Relaxed surfaces of Ba4Si4C3 (P21)

Miller indices refer to the conventional cell with roughly a = 7.0 Å, b = 9.0 Å, c = 9.2 Å, beta = 90.5°. A slab's termination, or an adsorbate's site, needn't be the most stable one. Unless it was free, the lattice is the bulk crystal's, which may come from another functional.

A (010) slab (16 Ba, 12 C and 16 Si atoms), relaxed in r2SCAN with the first 22 atoms held:
44
Lattice="6.9488 0 0 0.1044 9.1495 0 0 0 32.8324" pbc="T T F"
Si 0.589 3.783 12.423
Si 3.005 3.769 12.438
Ba 1.789 0.63 12.68
Si 1.803 5.574 13.472
Ba 5.278 6.378 13.465
C 6.602 9.073 14.213
C 5.28 9.045 14.297
C 3.965 9.009 14.436
Si 1.783 3.477 14.518
Ba 5.255 2.65 14.898
Ba 1.765 7.959 15.887
Si 6.464 5.367 16.946
Si 4.048 5.38 16.961
Ba 5.264 8.52 17.203
Ba 1.775 2.771 17.987
Si 5.25 3.575 17.995
C 0.452 0.076 18.736
C 1.773 0.104 18.82
C 3.088 0.14 18.959
Si 5.271 5.673 19.041
Ba 1.799 6.5 19.421
Ba 5.288 1.19 20.409
Si 4.132 5.198 7.895
Si 6.507 5.175 7.898
Ba 5.361 8.27 8.334
Si 5.295 3.225 8.538
Ba 1.818 2.649 8.907
C 0.486 0.04 9.941
C 1.81 0.026 9.903
C 3.131 0.046 9.994
Si 5.324 5.116 10.054
Ba 1.857 6.398 10.163
Ba 5.295 1.371 11.251
Ba 1.798 0.73 21.599
Si 0.593 3.808 21.759
Si 3.013 3.792 21.791
Ba 5.283 6.397 22.252
Si 1.807 5.615 22.752
C 6.642 9.064 23.107
C 4.002 9.014 23.248
C 5.324 8.995 23.205
Si 1.772 3.474 23.871
Ba 5.238 2.376 24.137
Ba 1.812 8.213 24.722

A (100) slab (16 Ba, 12 C and 16 Si atoms), relaxed in r2SCAN with the first 18 atoms held:
44
Lattice="9.1501 0 0 0 9.0458 0 0 0 28.7951" pbc="T T F"
C 0.045 1.614 12.626
Ba 0.571 7.754 12.615
Ba 6.441 1.013 12.673
Ba 2.712 2.447 12.654
Ba 7.9 4.548 12.723
Si 3.418 5.916 12.655
Si 5.515 6.962 12.658
C 0.002 1.698 13.947
Si 3.71 8.011 13.851
C 8.989 6.221 14.848
Si 5.282 3.488 14.944
Ba 1.092 0.025 16.072
Si 5.574 1.393 16.14
Si 3.476 2.439 16.137
Ba 2.551 5.536 16.122
Ba 6.279 6.97 16.141
Ba 8.421 3.231 16.18
C 8.946 6.137 16.169
Si 5.494 3.869 8.147
C 0.501 6.891 8.386
Si 5.845 1.571 8.888
Si 3.71 2.551 8.977
Ba 1.403 0.267 9.118
Ba 8.57 3.473 9.169
Ba 6.69 7.089 9.271
Ba 2.831 5.554 9.38
C 0.154 6.364 9.53
Si 5.385 3.333 10.516
C 8.885 5.774 10.658
C 0.143 1.501 11.302
Si 3.737 8.025 11.447
Si 5.255 3.502 17.348
C 8.848 6.024 17.493
C 0.107 1.251 18.137
Si 3.607 7.856 18.279
C 8.838 1.842 19.265
Ba 6.16 1.031 19.415
Ba 2.301 2.566 19.524
Ba 0.422 7.996 19.626
Ba 7.589 4.79 19.677
Si 5.282 7.074 19.818
Si 3.146 6.094 19.907
C 8.491 2.368 20.409
Si 3.498 8.392 20.648

A (010) slab (32 Ba, 24 C and 32 Si atoms), relaxed in r2SCAN with the first 48 atoms held:
88
Lattice="9.1501 0 0 -0.1586 13.8966 0 0 0 33.8916" pbc="T T F"
Si 3.724 3.987 12.438
Si 3.71 6.402 12.423
Si 3.645 10.935 12.438
Si 3.631 13.35 12.423
Ba 0.571 5.166 12.68
Ba 0.492 12.114 12.68
Ba 6.359 1.743 13.465
Si 5.515 5.209 13.472
Ba 6.279 8.691 13.465
Si 5.436 12.157 13.472
C 9.069 0.451 14.213
C 8.989 7.399 14.213
C 9.025 1.772 14.297
C 8.946 8.72 14.297
C 8.975 3.086 14.436
C 8.895 10.034 14.436
Si 3.418 5.206 14.518
Si 3.338 12.154 14.518
Ba 2.63 1.724 14.898
Ba 2.551 8.673 14.898
Ba 7.9 5.274 15.887
Ba 7.82 12.222 15.887
Si 5.361 0.546 16.946
Si 5.282 7.495 16.946
Si 5.347 2.962 16.961
Si 5.268 9.91 16.961
Ba 8.5 1.782 17.203
Ba 8.421 8.73 17.203
Si 3.556 1.74 17.995
Ba 2.712 5.205 17.987
Si 3.476 8.688 17.995
Ba 2.633 12.153 17.987
C 0.002 6.498 18.736
C -0.077 13.446 18.736
C 0.045 5.176 18.82
C -0.034 12.125 18.82
Si 5.653 1.743 19.041
C 0.096 3.862 18.959
Si 5.574 8.691 19.041
C 0.017 10.811 18.959
Ba 6.441 5.224 19.421
Ba 6.362 12.172 19.421
Ba 1.171 1.674 20.409
Ba 1.092 8.623 20.409
Si 3.724 3.987 21.484
Si 3.71 6.402 21.469
Si 3.645 10.935 21.484
Si 3.631 13.35 21.469
Si 5.078 7.458 7.677
Si 5.075 9.854 7.68
Ba 8.232 8.651 8.229
Si 3.106 8.653 8.311
Si 3.285 1.7 8.76
Ba 7.524 1.697 8.844
Ba 2.53 5.294 8.947
Ba 2.452 12.002 8.942
Si 5.004 8.652 9.803
C 9.052 5.113 9.899
C 0.025 6.442 9.897
C -0.019 10.823 9.944
C 8.976 12.15 9.897
C 8.936 3.802 10.032
C 8.817 13.459 9.979
Si 4.656 0.534 10.248
Si 4.628 2.891 10.243
Ba 6.379 5.634 10.34
Ba 6.299 11.695 10.333
Ba 1.304 8.629 11.226
Ba 1.206 1.676 11.35
Ba 0.619 5.14 21.646
Ba 0.526 12.145 21.63
Ba 6.282 8.807 22.256
Ba 6.369 1.703 22.433
Si 5.512 5.22 22.513
Si 5.451 12.259 22.615
C 0.017 0.561 23.012
C 8.942 7.324 23.125
C 8.859 8.643 23.207
C 8.884 9.963 23.215
C 9.01 1.855 23.254
C 8.859 3.154 23.439
Si 3.404 5.23 23.611
Si 3.109 12.217 23.588
Ba 2.504 1.595 24.044
Ba 2.277 8.842 23.961
Ba 8.062 12.298 24.635
Ba 7.901 5.285 24.683
Si 5.002 13.095 24.838

A (130) slab (32 Ba, 24 C and 32 Si atoms), relaxed in r2SCAN with the first 37 atoms held:
88
Lattice="9.1501 0 0 -0.2379 22.7231 0 0 0 26.4963" pbc="T T F"
C -0.062 16.878 11.067
Ba 0.492 10.599 11.358
Ba 8.262 22.043 11.394
C 8.946 6.841 11.49
Ba 1.013 14.294 11.526
C -0.113 18.139 11.463
Si 5.347 0.498 11.641
Ba 7.9 3.047 11.576
Si 3.631 11.835 11.614
C -0.156 19.384 11.911
Ba 2.551 6.559 12.022
Ba 6.282 17.944 12.032
C 8.895 7.992 12.141
Si 5.436 10.323 12.101
Si 3.318 21.689 12.103
Si 3.338 9.903 13.06
Si 5.415 21.275 13.064
Si 5.282 4.663 13.432
Si 3.565 15.987 13.432
Ba 2.712 2.148 13.476
Ba 6.2 13.521 13.481
C 8.91 12.037 13.653
C 0.096 0.529 13.833
Ba 0.412 16.973 14.124
C 0.045 1.79 14.229
Ba 8.421 5.694 14.16
Ba 7.82 9.421 14.342
C 8.867 13.215 14.257
Ba 0.933 20.668 14.292
Si 5.268 6.872 14.407
Si 3.551 18.209 14.38
C 0.002 3.035 14.677
Ba 6.441 1.595 14.799
Ba 2.471 12.933 14.788
Si 3.476 5.34 14.869
C 8.816 14.366 14.907
Si 5.357 16.697 14.867
Si 3.831 3.349 7.774
Si 5.096 14.718 7.769
Ba 2.506 12.45 8.321
Ba 6.444 1.113 8.361
C 0.002 10.413 8.507
C 8.759 21.888 8.496
Ba 0.674 4.126 8.622
Si 3.703 5.561 8.691
Ba 8.231 15.468 8.672
Si 5.215 16.917 8.72
C -0.079 11.679 8.82
C 9.042 0.415 8.871
Si 5.722 4.294 8.902
Si 3.2 15.638 8.909
Ba 1.05 7.979 8.956
Ba 7.792 19.454 9.01
Ba 2.611 0.479 9.301
Ba 6.351 11.83 9.29
C -0.088 12.929 9.312
C 9.018 1.631 9.438
Si 3.775 3.643 10.2
Si 5.144 14.98 10.202
Si 3.664 9.649 10.592
Si 5.094 21.058 10.563
C 9.041 5.699 10.808
Ba 6.234 7.034 10.869
Ba 2.606 18.371 10.889
Si 5.586 4.919 15.848
Si 3.249 16.274 15.848
Si 3.527 22.571 15.806
Si 5.286 11.455 15.934
Ba 2.892 8.69 16.285
Ba 5.905 20.029 16.28
C 0.294 6.591 16.641
C 0.208 7.914 16.629
C 8.548 17.919 16.594
C 8.589 19.239 16.604
C 0.046 9.217 16.727
C 8.727 20.546 16.714
Ba 0.37 0.336 16.985
Ba 1.366 4.173 16.958
Ba 7.388 15.526 17.029
Ba 8.587 11.744 17.088
Si 5.441 0.241 17.577
Si 3.438 1.442 17.62
Si 3.549 11.629 17.649
Ba 7.037 7.382 17.842
Ba 1.776 18.795 17.799
Si 5.508 10.301 18.028
Si 5.581 12.716 18.013
Si 3.201 21.771 18.055

A (021) slab (24 Ba, 18 C and 24 Si atoms), relaxed in r2SCAN with the first 22 atoms held:
66
Lattice="6.9488 0 0 0.2089 20.4128 0 0 0 27.7911" pbc="T T F"
Ba 5.264 12.219 11.955
Ba 5.255 5.935 12.489
C 0.556 13.531 13.016
C 6.497 3.188 13.083
Si 4.048 9.297 13.128
Si 6.464 9.278 13.121
C 1.878 13.594 13.079
C 5.176 3.2 13.171
C 3.192 13.687 13.188
C 3.861 3.229 13.312
Ba 5.174 0.44 13.607
Si 0.694 18.065 13.823
Si 3.109 18.059 13.842
Ba 5.392 15.271 14.022
Si 1.908 20.135 13.969
Ba 1.799 11.391 14.837
Si 5.25 8.137 14.855
Si 5.271 10.481 14.863
Ba 1.661 2.931 15.077
Ba 1.775 7.413 15.205
Ba 1.894 15.352 15.451
Si 1.887 18.719 15.837
Ba 5.427 13.802 7.992
Ba 5.54 19.992 8.405
Si 4.394 16.901 8.999
Si 6.789 16.919 9.04
C 5.782 11.194 9.312
C 4.532 11.67 9.331
C 1.862 1.107 9.384
Si 1.8 7.769 9.409
Ba 5.256 8.486 9.402
C 3.448 12.428 9.44
C 0.537 1.084 9.462
C 3.185 1.088 9.516
Si 0.573 5.768 9.779
Si 2.973 5.755 9.802
Ba 5.325 2.939 10.069
Ba 1.442 10.819 10.479
Ba 2.236 14.787 10.609
Si 5.598 15.571 10.64
Ba 2.056 19.059 10.684
Si 5.543 17.887 10.926
Ba 1.789 3.099 11.38
Si 1.757 6.797 11.646
Ba 5.381 4.668 16.52
Ba 5.289 18.026 16.669
Si 5.991 1.088 16.922
C 1.123 5.292 17.124
C 6.566 15.336 17.154
C 5.252 15.346 17.346
C 2.298 5.798 17.504
C 3.934 15.336 17.468
Ba 5.196 12.631 17.643
Si 3.919 1.807 17.696
Si 1.557 9.8 17.709
C 3.414 6.295 18.018
Ba 4.966 8.661 17.977
Si 1.676 12.079 18.161
Ba 1.643 20.209 18.606
Si 5.019 0.104 18.954
Ba 1.695 15.129 18.987
Si 5.861 2.318 19.061
Ba 2.056 3.815 19.32
Si 2.8 10.594 19.666
Si 0.416 10.68 19.669
Ba 1.624 7.52 19.794
